Relaxed crystal structures

YV6W (P4/nmm), relaxed in r2SCAN:
{"group": "P4/nmm", "origin": 2, "cell": {"a": 4.418, "c": 13.108}, "sites": [["Y", "2c", 0.25, 0.25, 0.0016], ["V", "2c", 0.25, 0.25, 0.2774], ["V", "2c", 0.25, 0.25, 0.4963], ["V", "4f", 0.75, 0.25, 0.1703], ["V", "4f", 0.75, 0.25, 0.3903], ["W", "2c", 0.25, 0.25, 0.7233]]}

YV6W (P4/nmm), relaxed in r2SCAN:
{"group": "P4/nmm", "origin": 2, "cell": {"a": 4.277, "c": 71.322}, "sites": [["Y", "2c", 0.25, 0.25, 0.0137], ["Y", "2c", 0.25, 0.25, 0.9601], ["Y", "2c", 0.25, 0.25, 0.0659], ["Y", "2c", 0.25, 0.25, 0.9048], ["Y", "2c", 0.25, 0.25, 0.1147], ["V", "2c", 0.25, 0.25, 0.1631], ["V", "2c", 0.25, 0.25, 0.2053], ["W", "2c", 0.25, 0.25, 0.2477], ["V", "2c", 0.25, 0.25, 0.2903], ["V", "2c", 0.25, 0.25, 0.3316], ["W", "2c", 0.25, 0.25, 0.374], ["V", "2c", 0.25, 0.25, 0.4165], ["V", "2c", 0.25, 0.25, 0.458], ["V", "2c", 0.25, 0.25, 0.4995], ["W", "2c", 0.25, 0.25, 0.542], ["V", "2c", 0.25, 0.25, 0.5845], ["V", "2c", 0.25, 0.25, 0.6259], ["V", "2c", 0.25, 0.25, 0.6675], ["W", "2c", 0.25, 0.25, 0.7101], ["V", "2c", 0.25, 0.25, 0.7529], ["V", "2c", 0.25, 0.25, 0.794], ["W", "2c", 0.25, 0.25, 0.8359], ["V", "4f", 0.75, 0.25, 0.1432], ["V", "4f", 0.75, 0.25, 0.1848], ["V", "4f", 0.75, 0.25, 0.2263], ["V", "4f", 0.75, 0.25, 0.2688], ["V", "4f", 0.75, 0.25, 0.3112], ["V", "4f", 0.75, 0.25, 0.353], ["V", "4f", 0.75, 0.25, 0.3951], ["V", "4f", 0.75, 0.25, 0.4369], ["V", "4f", 0.75, 0.25, 0.4792]]}

YV6W (Pmmn), relaxed in r2SCAN:
{"group": "Pmmn", "origin": 2, "cell": {"a": 3.112, "b": 4.038, "c": 103.038}, "sites": [["Y", "2a", 0.25, 0.25, 0.0126], ["Y", "2a", 0.25, 0.25, 0.9624], ["Y", "2a", 0.25, 0.25, 0.0629], ["Y", "2a", 0.25, 0.25, 0.9119], ["Y", "2a", 0.25, 0.25, 0.1142], ["V", "2a", 0.25, 0.25, 0.161], ["V", "2a", 0.25, 0.25, 0.2031], ["V", "2a", 0.25, 0.25, 0.2452], ["V", "2a", 0.25, 0.25, 0.2885], ["W", "2a", 0.25, 0.25, 0.3305], ["V", "2a", 0.25, 0.25, 0.3727], ["V", "2a", 0.25, 0.25, 0.4155], ["V", "2a", 0.25, 0.25, 0.4577], ["V", "2a", 0.25, 0.25, 0.5002], ["W", "2a", 0.25, 0.25, 0.5422], ["V", "2a", 0.25, 0.25, 0.5842], ["V", "2a", 0.25, 0.25, 0.6275], ["V", "2a", 0.25, 0.25, 0.6695], ["V", "2a", 0.25, 0.25, 0.7119], ["V", "2a", 0.25, 0.25, 0.7547], ["W", "2a", 0.25, 0.25, 0.7969], ["V", "2a", 0.25, 0.25, 0.8389], ["V", "2b", 0.25, 0.75, 0.1395], ["V", "2b", 0.25, 0.75, 0.1817], ["V", "2b", 0.25, 0.75, 0.2246], ["W", "2b", 0.25, 0.75, 0.2668], ["V", "2b", 0.25, 0.75, 0.3088], ["V", "2b", 0.25, 0.75, 0.3521], ["V", "2b", 0.25, 0.75, 0.3941], ["V", "2b", 0.25, 0.75, 0.4365], ["V", "2b", 0.25, 0.75, 0.4792], ["V", "2b", 0.25, 0.75, 0.5205], ["V", "2b", 0.25, 0.75, 0.5639], ["W", "2b", 0.25, 0.75, 0.6059], ["V", "2b", 0.25, 0.75, 0.6481], ["V", "2b", 0.25, 0.75, 0.6909], ["V", "2b", 0.25, 0.75, 0.7332], ["V", "2b", 0.25, 0.75, 0.7753], ["V", "2b", 0.25, 0.75, 0.8185], ["V", "2b", 0.25, 0.75, 0.8592]]}

YV6W (P-1), relaxed in r2SCAN:
{"group": "P-1", "cell": {"a": 4.997, "b": 5.007, "c": 52.202, "alpha": 90.68, "beta": 87.16, "gamma": 86.28}, "sites": [["V", "2i", 0.7139, 0.1164, 0.5054], ["V", "2i", 0.1448, 0.3532, 0.516], ["V", "2i", 0.5736, 0.5843, 0.5261], ["W", "2i", 0.0035, 0.8164, 0.5372], ["V", "2i", 0.428, 0.0561, 0.5477], ["V", "2i", 0.8577, 0.2831, 0.558], ["V", "2i", 0.2945, 0.5159, 0.5689], ["V", "2i", 0.7142, 0.7534, 0.5795], ["V", "2i", 0.1489, 0.9874, 0.5901], ["V", "2i", 0.5809, 0.2131, 0.6007], ["W", "2i", 0.0075, 0.4506, 0.6113], ["V", "2i", 0.4351, 0.687, 0.6219], ["V", "2i", 0.8659, 0.9137, 0.6326], ["V", "2i", 0.2998, 0.1477, 0.6431], ["V", "2i", 0.721, 0.3851, 0.6537], ["V", "2i", 0.1574, 0.6177, 0.6646], ["V", "2i", 0.5851, 0.8464, 0.6747], ["W", "2i", 0.0098, 0.0846, 0.6855], ["V", "2i", 0.4369, 0.3186, 0.6959], ["V", "2i", 0.8674, 0.551, 0.7069], ["V", "2i", 0.2949, 0.7867, 0.7173], ["V", "2i", 0.7233, 0.0214, 0.7277], ["V", "2i", 0.1532, 0.2542, 0.7387], ["W", "2i", 0.5807, 0.4897, 0.7491], ["V", "2i", 0.005, 0.7262, 0.7596], ["V", "2i", 0.4344, 0.9585, 0.7702], ["V", "2i", 0.8682, 0.1916, 0.7809], ["V", "2i", 0.2939, 0.4305, 0.7912], ["V", "2i", 0.7261, 0.6611, 0.8022], ["W", "2i", 0.1551, 0.8953, 0.8128], ["V", "2i", 0.5825, 0.1273, 0.822], ["V", "2i", 1.0057, 0.3619, 0.8342], ["V", "2i", 0.458, 0.5958, 0.8441], ["V", "2i", 0.8819, 0.8249, 0.8559], ["V", "2i", 0.3359, 0.1233, 0.8627], ["Y", "2i", 0.8057, 0.2543, 0.8952], ["Y", "2i", 0.2979, 0.7161, 0.9], ["Y", "2i", 0.2761, 0.2421, 0.9496], ["Y", "2i", 0.7765, 0.7418, 0.9506], ["Y", "2i", 0.7502, 0.2502, 0.0006]]}

YV6W (I4/mmm), relaxed in r2SCAN:
{"group": "I4/mmm", "cell": {"a": 6.295, "c": 6.354}, "sites": [["Y", "2a", 0, 0, 0], ["W", "2b", 0, 0, 0.5], ["V", "4c", 0, 0.5, 0], ["V", "8f", 0.25, 0.25, 0.25]]}

YV6W (P21/m), relaxed in r2SCAN:
{"group": "P2_1/m", "cell": {"a": 5.08, "b": 4.291, "c": 59.095, "beta": 87.42}, "sites": [["V", "2e", 0.857, 0.25, 0.5052], ["V", "2e", 0.5904, 0.75, 0.5158], ["V", "2e", 0.3146, 0.25, 0.5266], ["W", "2e", 0.0347, 0.75, 0.5376], ["V", "2e", 0.7552, 0.25, 0.5486], ["V", "2e", 0.4826, 0.75, 0.559], ["V", "2e", 0.2082, 0.25, 0.5698], ["V", "2e", 0.9301, 0.75, 0.5804], ["V", "2e", 0.6589, 0.25, 0.5912], ["W", "2e", 0.3774, 0.75, 0.602], ["V", "2e", 0.0957, 0.25, 0.613], ["V", "2e", 0.8239, 0.75, 0.6236], ["V", "2e", 0.5474, 0.25, 0.6343], ["V", "2e", 0.2701, 0.75, 0.645], ["V", "2e", -0.002, 0.25, 0.6557], ["W", "2e", 0.7167, 0.75, 0.6665], ["V", "2e", 0.4344, 0.25, 0.6774], ["V", "2e", 0.1634, 0.75, 0.6882], ["V", "2e", 0.8847, 0.25, 0.6988], ["V", "2e", 0.6096, 0.75, 0.7096], ["V", "2e", 0.3372, 0.25, 0.7201], ["W", "2e", 0.057, 0.75, 0.7312], ["V", "2e", 0.7769, 0.25, 0.7421], ["V", "2e", 0.5041, 0.75, 0.7528], ["V", "2e", 0.2286, 0.25, 0.7637], ["V", "2e", 0.9514, 0.75, 0.7743], ["V", "2e", 0.6815, 0.25, 0.7848], ["W", "2e", 0.3984, 0.75, 0.7957], ["V", "2e", 0.1208, 0.25, 0.8066], ["V", "2e", 0.8474, 0.75, 0.8171], ["V", "2e", 0.5733, 0.25, 0.8275], ["V", "2e", 0.2869, 0.75, 0.8398], ["V", "2e", -0.0001, 0.25, 0.8499], ["V", "2e", 0.7545, 0.75, 0.8597], ["V", "2e", 0.4493, 0.25, 0.8657], ["Y", "2e", 0.26, 0.75, 0.8954], ["Y", "2e", 0.7785, 0.25, 0.9039], ["Y", "2e", 0.2683, 0.25, 0.9473], ["Y", "2e", 0.7688, 0.75, 0.9541], ["Y", "2e", 0.2505, 0.75, 0.9973]]}

YV6W (P21/m), relaxed in r2SCAN:
{"group": "P2_1/m", "cell": {"a": 4.218, "b": 4.322, "c": 43.747, "beta": 92.76}, "sites": [["Y", "2e", 0.1933, 0.25, 0.383], ["Y", "2e", 0.2395, 0.25, 0.4785], ["Y", "2e", 0.2823, 0.25, 0.5661], ["V", "2e", 0.0088, 0.25, 0.0176], ["V", "2e", 0.0792, 0.25, 0.1578], ["V", "2e", 0.1135, 0.25, 0.2254], ["V", "2e", 0.1487, 0.25, 0.2941], ["V", "2e", 0.3173, 0.25, 0.6386], ["V", "2e", 0.351, 0.25, 0.7053], ["V", "2e", 0.3861, 0.25, 0.7738], ["V", "2e", 0.456, 0.25, 0.9124], ["V", "2e", 0.5266, 0.25, 0.0529], ["V", "2e", 0.5614, 0.25, 0.1223], ["V", "2e", 0.5963, 0.25, 0.1916], ["V", "2e", 0.6318, 0.25, 0.2611], ["V", "2e", 0.6658, 0.25, 0.3278], ["V", "2e", 0.8343, 0.25, 0.6723], ["V", "2e", 0.8684, 0.25, 0.7394], ["V", "2e", 0.9035, 0.25, 0.8079], ["V", "2e", 0.9386, 0.25, 0.8777], ["V", "2e", 0.9735, 0.25, 0.9473], ["W", "2e", 0.044, 0.25, 0.0877], ["W", "2e", 0.4212, 0.25, 0.8431], ["W", "2e", 0.4909, 0.25, 0.982]]}
